Relaxed structures: I4/mmm TiAl3(101) on P-3m1 Ge2As2Te5(0001)

5 cells of TiAl3(101) on 6 of Ge2As2Te5(0001), with [1-3-1] along [1-100]; the film is strained by +2.1% and −3.7% in the plane and +0.7% along its normal. The learned potential PET-MAD placed the film on the substrate, for up to three pairs of terminations. DFT then relaxed up to 6 Å on each side of the interface, with the rest of the substrate held and the rest of the film rigid, and the same atoms of each slab alone.

The strained slab of I4/mmm TiAl3(101) alone (60 Al and 20 Ti atoms), relaxed in r2SCAN+rVV10:
80
Lattice="0 7.1205 0 -12.333 0 0 0 0 25.92" pbc="T T F"
Al -1.608 1.028 6.442
Al -6.542 2.452 6.442
Al -11.475 3.876 6.442
Al -4.074 5.301 6.442
Al -9.008 6.725 6.442
Ti -11.241 1.278 7.221
Ti -3.841 2.702 7.221
Ti -8.774 4.126 7.221
Ti -1.374 5.55 7.221
Ti -6.307 6.974 7.221
Al -3.486 0.109 8.122
Al -8.419 1.533 8.122
Al -1.02 2.957 8.122
Al -5.953 4.382 8.122
Al -10.886 5.806 8.122
Al -0.723 0.332 9.012
Al -5.657 1.756 9.012
Al -10.59 3.18 9.012
Al -3.19 4.604 9.012
Al -8.123 6.028 9.012
Al -10.284 0.574 9.9
Al -2.885 1.998 9.9
Al -7.818 3.422 9.9
Al -0.418 4.846 9.9
Al -5.351 6.27 9.9
Ti -7.501 0.813 10.79
Ti -0.101 2.237 10.79
Ti -5.034 3.662 10.79
Ti -9.967 5.086 10.79
Ti -2.567 6.51 10.79
Al -4.716 1.061 11.669
Al -9.649 2.486 11.669
Al -2.25 3.91 11.669
Al -7.183 5.334 11.67
Al -12.116 6.758 11.67
Al -1.943 1.302 12.551
Al -6.877 2.726 12.551
Al -11.81 4.15 12.551
Al -4.41 5.574 12.551
Al -9.343 6.998 12.551
Al -6.575 0.111 13.43
Al -11.509 1.535 13.43
Al -4.109 2.959 13.43
Al -9.042 4.383 13.43
Al -1.642 5.807 13.43
Ti -3.794 0.353 14.305
Ti -8.727 1.777 14.305
Ti -1.327 3.201 14.305
Ti -6.26 4.625 14.305
Ti -11.194 6.049 14.305
Al -1.011 0.602 15.172
Al -5.944 2.026 15.172
Al -10.877 3.45 15.172
Al -3.478 4.874 15.172
Al -8.411 6.298 15.172
Al -10.581 0.839 16.041
Al -3.181 2.263 16.041
Al -8.114 3.687 16.041
Al -0.715 5.111 16.041
Al -5.648 6.535 16.041
Al -7.814 1.08 16.899
Al -0.414 2.505 16.899
Al -5.348 3.929 16.899
Al -10.281 5.353 16.899
Al -2.881 6.777 16.899
Ti -5.033 1.313 17.806
Ti -9.966 2.738 17.806
Ti -2.567 4.162 17.806
Ti -7.5 5.586 17.806
Ti -0.1 7.01 17.806
Al -9.7 0.21 18.671
Al -2.3 1.635 18.671
Al -7.234 3.059 18.671
Al -12.167 4.483 18.671
Al -4.767 5.907 18.671
Al -7.135 0.561 19.414
Al -12.068 1.985 19.414
Al -4.668 3.409 19.414
Al -9.601 4.833 19.414
Al -2.202 6.257 19.414

The interface (60 Al, 24 As, 24 Ge, 60 Te and 20 Ti atoms), relaxed in r2SCAN+rVV10:
188
Lattice="0 7.1205 0 -12.333 0 0 0 0 60.48" pbc="T T F"
Te -10.276 1.187 7.24
Te -6.165 1.187 7.24
Te -2.054 1.187 7.24
Te -8.221 4.747 7.24
Te -4.11 4.747 7.24
Te 0.001 4.747 7.24
As -8.221 0.002 8.805
As -4.11 0.002 8.805
As 0.001 0.002 8.805
As -10.277 3.562 8.805
As -6.166 3.562 8.805
As -2.055 3.562 8.805
Te -12.329 2.375 10.631
Te -8.218 2.375 10.631
Te -4.107 2.375 10.631
Te -10.273 5.935 10.631
Te -6.162 5.935 10.631
Te -2.051 5.935 10.631
Ge -10.277 1.187 12.329
Ge -6.167 1.187 12.329
Ge -2.056 1.187 12.329
Ge -8.222 4.747 12.329
Ge -4.111 4.747 12.329
Ge 0 4.747 12.329
Te -8.222 0 14.102
Te -4.111 0 14.102
Te 0 0 14.102
Te -10.277 3.56 14.102
Te -6.167 3.56 14.102
Te -2.056 3.56 14.102
Ge -8.222 2.373 15.876
Ge -4.111 2.373 15.876
Ge 0 2.373 15.876
Ge -10.277 5.934 15.876
Ge -6.167 5.934 15.876
Ge -2.056 5.934 15.876
Te -10.277 1.187 17.577
Te -6.167 1.187 17.577
Te -2.056 1.187 17.577
Te -8.222 4.747 17.577
Te -4.111 4.747 17.577
Te 0 4.747 17.577
As -8.222 0 19.443
As -4.111 0 19.443
As 0 0 19.443
As -10.277 3.56 19.443
As -6.167 3.56 19.443
As -2.056 3.56 19.443
Te -8.222 2.373 20.977
Te -4.111 2.373 20.977
Te 0 2.373 20.977
Te -10.277 5.934 20.977
Te -6.167 5.934 20.977
Te -2.056 5.934 20.977
Te -10.277 1.187 24.113
Te -6.167 1.187 24.113
Te -2.056 1.187 24.113
Te -8.222 4.747 24.113
Te -4.111 4.747 24.113
Te 0 4.747 24.113
As -8.222 0 25.647
As -4.111 0 25.647
As 0 0 25.647
As -10.277 3.56 25.647
As -6.167 3.56 25.647
As -2.056 3.56 25.647
Te -8.222 2.373 27.513
Te -4.111 2.373 27.513
Te 0 2.373 27.513
Te -10.277 5.934 27.513
Te -6.167 5.934 27.513
Te -2.056 5.934 27.513
Ge -10.277 1.187 29.214
Ge -6.167 1.187 29.214
Ge -2.056 1.187 29.214
Ge -8.222 4.747 29.214
Ge -4.111 4.747 29.214
Ge 0 4.747 29.214
Te -8.222 0 30.988
Te -4.111 0 30.988
Te 0 0 30.988
Te -10.277 3.56 30.988
Te -6.167 3.56 30.988
Te -2.056 3.56 30.988
Ge -8.222 2.373 32.761
Ge -4.111 2.373 32.761
Ge 0 2.373 32.761
Ge -10.277 5.934 32.761
Ge -6.167 5.934 32.761
Ge -2.056 5.934 32.761
Te -10.267 1.249 34.431
Te -2.068 1.204 34.408
Te -12.331 4.786 34.416
Te -8.198 4.779 34.442
Te -6.149 1.244 34.51
Te -4.117 4.78 34.509
As -10.196 3.626 36.099
As -8.063 7.012 36.14
As -12.285 0.054 36.166
As -2.154 3.397 36.437
As -4.117 6.785 36.38
As -6.002 3.25 36.461
Te -8.183 2.438 37.725
Te -10.3 6.034 37.703
Te -0.048 2.379 37.774
Te -6.186 5.862 37.882
Te -2.203 5.64 38.05
Te -3.915 1.939 39.124
Al -5.923 0.317 40.22
Al -3.522 4.639 40.221
Al -0.772 1.796 40.313
Al -8.328 3.211 40.315
Al -10.805 6.052 40.337
Al -3.166 0.05 41.142
Al -5.729 2.949 41.116
Al -0.72 4.376 41.109
Al -10.504 1.481 41.168
Al -8.133 5.759 41.151
Ti -2.853 2.636 41.918
Ti -7.799 1.203 42.032
Ti -10.27 4.044 42.038
Ti -5.35 5.482 42.011
Ti -0.401 6.924 42.036
Al -5.03 0.985 42.868
Al -0.072 2.415 42.892
Al -7.507 3.837 42.923
Al -2.547 5.236 42.856
Al -9.953 6.668 42.913
Al -2.26 0.766 43.743
Al -4.699 3.587 43.741
Al -9.643 2.159 43.781
Al -12.122 5.014 43.758
Al -7.173 6.441 43.774
Al -11.807 0.513 44.647
Al -6.861 1.93 44.643
Al -1.944 3.36 44.638
Al -4.401 6.211 44.628
Al -9.339 4.78 44.658
Ti -9.016 0.267 45.534
Ti -4.09 1.696 45.521
Ti -11.489 3.119 45.522
Ti -6.546 4.541 45.524
Ti -1.622 5.972 45.508
Al -6.231 0.021 46.404
Al -1.298 1.445 46.404
Al -8.698 2.87 46.404
Al -3.765 4.294 46.404
Al -11.165 5.718 46.404
Al -10.861 1.219 47.284
Al -5.928 2.643 47.284
Al -0.995 4.067 47.284
Al -8.394 5.491 47.284
Al -3.461 6.915 47.284
Al -8.093 0.986 48.163
Al -3.16 2.41 48.163
Al -10.56 3.834 48.163
Al -5.627 5.258 48.163
Al -0.694 6.682 48.163
Ti -5.31 0.736 49.022
Ti -0.377 2.16 49.022
Ti -7.777 3.584 49.022
Ti -2.843 5.008 49.022
Ti -10.243 6.433 49.022
Al -2.523 0.489 49.908
Al -9.923 1.913 49.908
Al -4.99 3.337 49.908
Al -0.056 4.761 49.908
Al -7.456 6.186 49.908
Al -12.083 0.259 50.768
Al -7.15 1.683 50.768
Al -2.217 3.107 50.768
Al -9.616 4.532 50.768
Al -4.683 5.956 50.768
Al -9.306 0.038 51.684
Al -4.373 1.462 51.684
Al -11.773 2.886 51.684
Al -6.84 4.31 51.684
Al -1.907 5.734 51.684
Ti -1.589 1.197 52.539
Ti -8.988 2.621 52.539
Ti -4.055 4.045 52.539
Ti -11.455 5.469 52.539
Ti -6.522 6.894 52.539
Al -11.226 0.933 53.342
Al -6.293 2.357 53.342
Al -1.36 3.782 53.342
Al -8.76 5.206 53.342
Al -3.827 6.63 53.342

The strained slab of I4/mmm TiAl3(101) alone (60 Al and 20 Ti atoms), relaxed in r2SCAN+rVV10:
80
Lattice="0 7.1205 0 -12.333 0 0 0 0 25.92" pbc="T T F"
Al -5.674 0.522 6.463
Al -0.74 1.946 6.463
Al -8.14 3.37 6.463
Al -3.207 4.794 6.463
Al -10.607 6.218 6.463
Al -3.122 0.157 7.192
Al -10.522 1.581 7.192
Al -5.588 3.005 7.192
Al -0.655 4.429 7.192
Al -8.055 5.853 7.192
Ti -7.796 1.267 8.062
Ti -2.863 2.691 8.062
Ti -10.262 4.115 8.062
Ti -5.329 5.539 8.062
Ti -0.396 6.963 8.062
Al -5.008 1.03 8.993
Al -0.075 2.454 8.993
Al -7.475 3.878 8.993
Al -2.541 5.303 8.993
Al -9.941 6.727 8.993
Al -2.232 0.799 9.836
Al -9.632 2.223 9.836
Al -4.698 3.647 9.836
Al -12.098 5.072 9.836
Al -7.165 6.496 9.836
Al -11.809 0.549 10.721
Al -6.876 1.974 10.721
Al -1.943 3.398 10.721
Al -9.342 4.822 10.721
Al -4.409 6.246 10.721
Ti -9.023 0.307 11.598
Ti -4.09 1.731 11.598
Ti -11.489 3.155 11.598
Ti -6.556 4.579 11.598
Ti -1.623 6.003 11.598
Al -6.236 0.056 12.477
Al -1.303 1.48 12.477
Al -8.703 2.904 12.477
Al -3.77 4.328 12.477
Al -11.17 5.752 12.477
Al -10.866 1.253 13.357
Al -5.933 2.677 13.357
Al -1 4.101 13.357
Al -8.399 5.525 13.357
Al -3.466 6.949 13.357
Al -8.098 1.02 14.236
Al -3.165 2.444 14.236
Al -10.565 3.868 14.236
Al -5.632 5.292 14.236
Al -0.699 6.716 14.236
Ti -5.315 0.77 15.095
Ti -0.382 2.195 15.095
Ti -7.782 3.619 15.095
Ti -2.848 5.043 15.095
Ti -10.248 6.467 15.095
Al -2.528 0.523 15.981
Al -9.928 1.948 15.981
Al -4.995 3.372 15.981
Al -0.062 4.796 15.981
Al -7.461 6.22 15.981
Al -12.088 0.293 16.842
Al -7.155 1.718 16.842
Al -2.222 3.142 16.842
Al -9.621 4.566 16.842
Al -4.688 5.99 16.842
Al -9.311 0.072 17.757
Al -4.378 1.496 17.757
Al -11.778 2.92 17.757
Al -6.845 4.344 17.757
Al -1.912 5.768 17.757
Ti -1.594 1.231 18.612
Ti -8.993 2.655 18.612
Ti -4.06 4.08 18.612
Ti -11.46 5.504 18.612
Ti -6.527 6.928 18.612
Al -11.232 0.968 19.415
Al -6.298 2.392 19.415
Al -1.365 3.816 19.415
Al -8.765 5.24 19.415
Al -3.832 6.664 19.415
